Relaxed structures: Ni13Au3

In Ni13Au3, one Au atom in 6 (next to 2 Au and 10 Ni) was replaced by Li or Pt. All runs used one cell of 32 atoms, in which the atoms and the lattice relaxed.

Ni13Au3 (Amm2), spin-polarized, relaxed in PBEsol:
{"group": "Amm2", "cell": {"a": 7.108, "b": 7.212, "c": 7.307}, "sites": [["Au", "2b", 0.5, 0, 0.49], ["Au", "4c", 0.2409, 0, 0.7599], ["Ni", "2a", 0, 0, 0.018], ["Ni", "2a", 0, 0, 0.4913], ["Ni", "2b", 0.5, 0, 0.0137], ["Ni", "4c", 0.2447, 0, 0.2461], ["Ni", "4d", 0, 0.2354, 0.2553], ["Ni", "4e", 0.5, 0.2438, 0.2463], ["Ni", "8f", 0.2404, 0.2469, 0.0061]]}

Li substituting for Au (next to 2 Au and 10 Ni) in Ni13Au3 (Amm2), 1 in 6, spin-polarized, relaxed in PBEsol:
{"group": "Imm2", "cell": {"a": 7.201, "b": 14.112, "c": 7.231}, "sites": [["Au", "2a", 0, 0, 0.5088], ["Au", "4d", 0, 0.1292, 0.2406], ["Au", "4d", 0, 0.3757, 0.2492], ["Li", "2b", 0, 0.5, 0.5011], ["Ni", "2a", 0, 0, 0.9884], ["Ni", "2b", 0, 0.5, 0.9827], ["Ni", "4c", 0.2356, 0.5, 0.7409], ["Ni", "4c", 0.2427, 0, 0.7581], ["Ni", "4d", 0, 0.1274, 0.7563], ["Ni", "4d", 0, 0.2501, 0.5091], ["Ni", "4d", 0, 0.2514, 0.9837], ["Ni", "4d", 0, 0.3748, 0.7453], ["Ni", "8e", 0.2372, 0.2491, 0.7458], ["Ni", "8e", 0.2435, 0.3718, 0.9938], ["Ni", "8e", 0.2499, 0.3727, 0.4973]]}

Pt substituting for Au (next to 2 Au and 10 Ni) in Ni13Au3 (Amm2), 1 in 6, spin-polarized, relaxed in PBEsol:
{"group": "Imm2", "cell": {"a": 7.206, "b": 14.2, "c": 7.288}, "sites": [["Au", "2a", 0, 0, 0.5106], ["Au", "4d", 0, 0.1295, 0.2399], ["Au", "4d", 0, 0.3708, 0.2409], ["Ni", "2a", 0, 0, 0.9866], ["Ni", "2b", 0, 0.5, 0.9859], ["Ni", "4c", 0.2421, 0.5, 0.7501], ["Ni", "4c", 0.2458, 0, 0.7559], ["Ni", "4d", 0, 0.1274, 0.7549], ["Ni", "4d", 0, 0.2494, 0.5089], ["Ni", "4d", 0, 0.2503, 0.9818], ["Ni", "4d", 0, 0.3733, 0.7506], ["Ni", "8e", 0.2354, 0.2498, 0.7452], ["Ni", "8e", 0.2466, 0.3707, 0.9937], ["Ni", "8e", 0.2495, 0.1284, 0.9951], ["Pt", "2b", 0, 0.5, 0.51]]}
